Relaxed point defects in InAl3N4 (Cm)

Each is one defect in a periodic cell, named by the atoms that it adds and removes. Nearby atoms may have rearranged, and its site needn't be the most stable one. Unless it was free, the lattice is the bulk crystal's, which may come from another functional.

In in place of one N atom (Al27In10N35, charge +1, atomic moments summing to 0.7 μB), loosely relaxed in r2SCAN:
72
Lattice="0 -9.6072 0 9.1687 0 4.9334 -8.4925 -4.8036 4.9261" pbc="T T T"
N 1.91 -6.448 1.042
N 1.916 -3.177 1.038
N -1.516 -6.328 1.408
N -1.511 -3.268 1.412
N -1.308 -9.605 1.666
Al -1.582 -7.83 2.455
Al 4.549 -6.449 2.527
Al -1.303 -4.8 2.478
Al 4.557 -3.186 2.512
Al -1.55 -1.776 2.472
In 2.463 -9.588 2.691
Al -4.537 -11.184 2.849
Al -4.502 -4.811 2.813
Al -4.541 -8.04 2.852
Al 1.326 -6.442 2.909
Al 1.343 -3.165 2.901
Al 0.133 -9.581 3.115
N -5.446 -6.447 3.307
N -5.446 -3.168 3.311
N -5.527 -9.614 3.43
N 6.292 -6.415 3.423
N 0.427 -4.798 3.443
N 6.298 -3.204 3.424
N 6.447 -9.616 3.509
N 0.069 -1.802 3.536
N 0.022 -7.771 3.551
N -2.786 -4.808 3.593
N -2.9 -11.205 3.683
N -2.908 -8.038 3.678
N 3.063 -6.562 3.677
N 3.077 -3.053 3.667
In -8.438 -11.198 4.934
In -8.432 -8.026 4.934
In -2.497 -6.419 4.891
In -8.356 -4.802 4.947
In 3.251 -4.801 4.875
In -2.534 -3.215 4.918
In 3.387 -11.001 4.977
In -2.642 -9.615 4.995
In 3.366 -8.192 5.015
Al -5.619 -12.759 5.229
Al -5.603 -6.474 5.231
Al -5.729 -9.617 5.429
Al 6.135 -9.607 5.433
Al 6.046 -6.363 5.352
Al 0.179 -4.799 5.432
Al 6.048 -3.243 5.356
Al 0.135 -11.267 5.469
Al 0.127 -7.939 5.481
N -6.343 -4.815 5.484
N -0.729 -9.607 5.927
N 5.121 -4.804 5.885
N -0.738 -12.846 6.017
N 5.313 -8.002 5.985
N -0.729 -6.356 6.029
N 5.303 -1.601 5.98
N -4.052 -12.844 6.415
N 1.781 -11.218 6.389
N 1.76 -7.987 6.417
N -4.017 -6.43 6.366
N 1.8 -4.801 6.402
N -4.138 -9.627 6.486
Al -3.553 -4.852 7.324
Al 1.928 -9.609 7.399
Al 1.975 -6.398 7.406
Al 1.981 -3.202 7.395
Al -1.23 -9.613 7.806
Al -1.156 -12.791 7.853
Al -1.146 -6.433 7.861
N 0.475 -9.613 8.544
N 0.539 -12.807 8.578
N 0.541 -6.409 8.594

In in place of one N atom (Al27In10N35, charge -1, atomic moments summing to 0.6 μB), loosely relaxed in r2SCAN:
72
Lattice="0 -9.6072 0 9.1687 0 4.9334 -8.4925 -4.8036 4.9261" pbc="T T T"
In -0.002 -6.353 0.033
In -0.006 -3.256 0.032
N 1.839 -6.373 1.02
N 1.836 -3.24 1.018
N -1.513 -6.39 1.49
N -1.515 -3.216 1.491
N -1.41 -9.606 1.739
Al 3.91 -9.611 2.205
Al 4.526 -6.423 2.453
Al -1.331 -4.803 2.524
Al 4.526 -3.184 2.452
Al -1.352 -7.928 2.583
Al -1.353 -1.678 2.583
Al 1.102 -9.609 2.761
Al 1.393 -6.408 2.876
Al -4.478 -4.806 2.885
Al 1.392 -3.203 2.874
Al -4.528 -11.255 2.976
Al -4.528 -7.96 2.979
In 6.032 -9.616 3.414
N 0.362 -7.949 3.393
N -5.496 -6.379 3.406
N 0.423 -4.805 3.417
N -5.494 -3.231 3.409
N 0.362 -1.663 3.395
N -5.486 -9.609 3.471
N 2.716 -9.605 3.603
N 3.107 -6.42 3.634
N 3.107 -3.188 3.633
N -2.816 -11.259 3.712
N -2.814 -7.956 3.714
N -2.78 -4.806 3.673
In 8.852 -9.609 4.809
In 3.419 -11.12 4.859
In -2.565 -9.608 4.945
In 3.423 -8.094 4.862
In 3.329 -4.803 4.922
In -2.601 -12.853 5.067
In -2.598 -6.363 5.073
Al -5.882 -12.784 5.288
Al 0.272 -11.177 5.313
Al 0.275 -8.044 5.308
Al -5.886 -6.434 5.285
Al -5.727 -9.608 5.411
Al 6.055 -6.413 5.413
Al 0.209 -4.805 5.369
Al 6.054 -3.194 5.412
N -0.603 -6.475 5.83
N -0.61 -3.138 5.834
N -0.664 -9.61 5.902
Al 6.04 -9.604 5.855
N -6.719 -4.806 5.876
N 5.18 -4.804 5.953
N 5.147 -11.275 6.112
N 5.148 -7.935 6.116
N -4.305 -12.741 6.284
N -4.31 -6.478 6.277
N 1.869 -11.196 6.353
N -4.105 -9.608 6.402
N 1.869 -8.024 6.352
N 1.812 -4.804 6.387
Al 1.984 -9.609 7.387
Al 2.029 -6.423 7.353
Al 2.029 -3.187 7.356
Al -0.979 -12.56 7.662
Al -0.976 -6.659 7.655
Al -1.207 -9.61 7.754
N -2.186 -11.163 8.316
N -2.184 -8.056 8.316
N 0.635 -12.713 8.539
N 0.49 -9.609 8.506
N 0.637 -6.504 8.538

In in place of one N atom (Al27In10N35, charge -3, atomic moments summing to 0.7 μB), loosely relaxed in r2SCAN:
72
Lattice="0 -9.6072 0 9.1687 0 4.9334 -8.4925 -4.8036 4.9261" pbc="T T T"
N 1.905 -6.4 1.049
N -1.475 -6.36 1.409
N -1.479 -3.329 1.402
N -1.239 -9.516 1.549
Al -1.702 -1.672 2.333
Al -1.415 -7.883 2.454
Al 4.527 -6.394 2.516
Al -1.314 -4.818 2.465
Al 4.492 -3.141 2.486
Al 0.588 -9.646 2.616
Al 1.241 -3.162 2.831
Al -4.517 -11.217 2.902
Al -4.529 -8.011 2.859
Al 1.377 -6.404 2.909
Al -4.513 -4.806 2.853
N -0.006 -1.763 3.338
N -5.519 -9.603 3.423
N 0.227 -7.876 3.412
N -5.492 -6.406 3.406
N 6.295 -6.386 3.402
N 0.378 -4.82 3.43
N 6.256 -3.194 3.395
N -5.475 -12.844 3.514
N 2.951 -3.157 3.497
In 2.74 -10.086 3.584
N -2.839 -8.025 3.592
N -2.792 -4.801 3.58
N 3.084 -6.39 3.693
N -2.899 -11.187 3.758
In -8.422 -11.175 4.911
In -2.537 -6.42 4.864
In 3.283 -4.694 4.939
In -2.577 -3.218 4.92
In -2.609 -9.566 4.969
In 3.4 -8.077 4.991
Al 0.141 -11.188 5.306
Al -5.723 -12.84 5.442
Al -5.726 -9.587 5.407
Al 6.167 -9.545 5.378
Al 0.202 -8.005 5.354
Al -5.733 -6.367 5.393
Al 6.085 -6.375 5.367
Al 0.161 -4.801 5.391
Al 6.06 -3.234 5.375
In 3.494 -1.985 5.478
N -0.739 -9.571 5.919
N -6.632 -7.981 5.902
N -0.715 -6.406 5.925
N 5.185 -4.855 5.945
N -6.712 -4.798 5.855
N -0.735 -3.215 5.918
N 5.307 -7.969 5.988
N 5.785 -11.14 6.166
N -4.036 -6.397 6.298
N -4.071 -12.789 6.411
N -4.126 -9.584 6.435
N 1.773 -7.966 6.427
N 1.742 -4.82 6.428
N 1.543 -11.217 6.523
Al 1.973 -12.794 7.398
Al 1.904 -9.608 7.359
Al 1.951 -6.407 7.399
Al -3.706 -4.782 7.377
Al -1.163 -12.748 7.75
Al -1.227 -9.589 7.769
Al -1.212 -6.43 7.76
N -2.021 -4.768 8.33
N 0.493 -12.748 8.539
N 0.458 -9.582 8.541
N 0.467 -6.45 8.503
In 0.685 -4.799 9.687
In 0.696 -8 9.839

In in place of one Al atom (Al26In10N36, charge -2), loosely relaxed in r2SCAN:
72
Lattice="0 -9.6072 0 9.1687 0 4.9334 -8.4925 -4.8036 4.9261" pbc="T T T"
N 1.839 -6.396 1.009
N 1.838 -3.229 1.008
N -1.475 -9.607 1.526
N -1.528 -6.405 1.474
N -1.53 -3.206 1.473
Al -1.35 -11.223 2.49
Al -1.35 -7.996 2.493
Al 4.533 -6.379 2.477
Al -1.354 -4.807 2.474
Al 4.533 -3.235 2.476
Al -4.528 -4.809 2.846
Al -4.515 -11.219 2.869
Al 1.301 -9.612 2.852
Al -4.514 -8.007 2.869
Al 1.356 -6.409 2.862
Al 1.355 -3.208 2.86
N -5.511 -12.817 3.391
N 0.361 -11.233 3.42
N -5.5 -9.614 3.43
N 0.362 -7.993 3.421
N -5.51 -6.411 3.391
N 6.274 -6.416 3.422
N 0.375 -4.81 3.429
N 6.272 -3.205 3.422
N -2.812 -11.205 3.608
N 6.506 -9.616 3.569
N -2.811 -7.998 3.612
N 3.065 -6.401 3.612
N -2.826 -4.799 3.585
N 3.064 -3.197 3.608
N 2.907 -9.604 3.723
In -2.618 -9.603 4.929
In 9.149 -9.605 4.924
In -2.586 -6.385 4.931
In 9.154 -6.376 4.938
In 3.271 -4.797 4.929
In -2.583 -3.21 4.925
In 9.152 -3.221 4.938
In 3.29 -7.993 4.951
In 3.288 -1.61 4.951
Al -5.774 -12.785 5.342
Al -5.775 -6.443 5.344
Al 0.165 -11.21 5.387
Al -5.737 -9.615 5.401
Al 6.092 -9.614 5.447
Al 0.165 -8.017 5.386
Al 6.037 -6.414 5.39
Al 0.152 -4.81 5.398
Al 6.035 -3.207 5.39
N -0.734 -9.615 5.925
N -6.615 -4.811 5.929
N 5.149 -4.813 5.925
N -0.708 -12.809 5.952
N 5.171 -8.02 5.952
N -0.707 -6.422 5.952
N 5.169 -1.603 5.951
N -4.172 -12.619 6.267
N -4.174 -6.598 6.27
N 1.766 -11.21 6.416
N -4.123 -9.609 6.41
N 1.768 -8.008 6.414
N 1.762 -4.806 6.41
Al 1.942 -12.808 7.401
Al 1.937 -9.61 7.409
Al 1.944 -6.414 7.401
In -3.91 -4.805 7.383
Al -1.183 -12.806 7.811
Al -1.246 -9.612 7.774
Al -1.183 -6.421 7.811
N 0.453 -9.602 8.518
N 0.513 -12.783 8.558
N 0.515 -6.423 8.556
